Relaxed surfaces of CuGaBeSe3 (P21)

Miller indices refer to the conventional cell with roughly a = 6.6 Å, b = 6.3 Å, c = 6.6 Å, beta = 120.0°. A slab's termination, or an adsorbate's site, needn't be the most stable one. Unless it was free, the lattice is the bulk crystal's, which may come from another functional.

A (100) slab with CO added as an adsorbate (4 Be, 1 C, 4 Cu, 4 Ga, 1 O and 12 Se atoms), relaxed in r2SCAN+rVV10 with the first 12 atoms held:
26
Lattice="6.3163 0 0 0 6.6019 0 0 0 23.9244" pbc="T T F"
Se 0.95 1.267 5.727
Se 3.879 5.591 5.823
Be 2.926 0.818 6.39
Cu 6.117 5.929 6.414
Se 3.972 2.165 7.746
Ga 0.123 2.076 7.796
Ga 3.232 4.486 7.817
Se 0.781 4.445 7.967
Cu 3.146 1.067 9.728
Se 0.771 0.98 9.807
Be 0.044 5.499 9.816
Se 4.098 5.456 9.849
Se 3.916 2.335 11.628
Be 3.202 4.421 11.614
Se 0.94 4.47 11.582
Cu 6.291 2.267 11.67
Se 3.941 5.475 13.467
Ga 3.263 1.238 13.638
Ga 0.078 5.443 13.61
Se 0.786 1.184 13.662
Cu 2.949 4.023 15.049
Be 6.234 2.343 15.379
Se 0.716 4.391 15.632
Se 4.055 2.058 15.723
C 0.585 1.535 16.819
O 0.948 1.044 17.765

A (100) slab with CO added as an adsorbate (4 Be, 1 C, 4 Cu, 4 Ga, 1 O and 12 Se atoms), relaxed in r2SCAN+rVV10 with the first 12 atoms held:
26
Lattice="6.3163 0 0 0 6.6019 0 0 0 23.9244" pbc="T T F"
Se 0.95 1.267 5.727
Se 3.879 5.591 5.823
Be 2.926 0.818 6.39
Cu 6.117 5.929 6.414
Se 3.972 2.165 7.746
Ga 0.123 2.076 7.796
Ga 3.232 4.486 7.817
Se 0.781 4.445 7.967
Cu 3.146 1.067 9.728
Se 0.771 0.98 9.807
Be 0.044 5.499 9.816
Se 4.098 5.456 9.849
Se 3.932 2.342 11.606
Be 3.202 4.421 11.618
Se 0.939 4.465 11.579
Cu 6.306 2.251 11.694
Se 3.934 5.461 13.475
Ga 3.293 1.235 13.604
Ga 0.073 5.437 13.605
Se 0.825 1.153 13.671
Be 6.11 2.508 15.02
Se 4.107 2.111 15.636
Se 0.741 4.335 15.589
Cu 3.188 4.378 15.569
C 3.772 5.266 17.063
O 4.11 5.711 18.051

A (100) slab (4 Be, 4 Cu, 4 Ga and 12 Se atoms), relaxed in r2SCAN+rVV10 with the first 12 atoms held:
24
Lattice="6.3163 0 0 0 6.6019 0 0 0 23.9244" pbc="T T F"
Se 0.95 1.267 5.727
Se 3.879 5.591 5.823
Be 2.926 0.818 6.39
Cu 6.117 5.929 6.414
Se 3.972 2.165 7.746
Ga 0.123 2.076 7.796
Ga 3.232 4.486 7.817
Se 0.781 4.445 7.967
Cu 3.146 1.067 9.728
Se 0.771 0.98 9.807
Be 0.044 5.499 9.816
Se 4.098 5.456 9.849
Se 3.93 2.337 11.617
Be 3.204 4.419 11.608
Se 0.942 4.465 11.577
Cu 6.305 2.252 11.693
Se 3.944 5.478 13.454
Ga 3.286 1.245 13.632
Ga 0.078 5.439 13.608
Se 0.818 1.158 13.677
Be 6.091 2.504 15.032
Cu 2.96 3.991 15.003
Se 0.726 4.334 15.601
Se 4.115 2.055 15.697
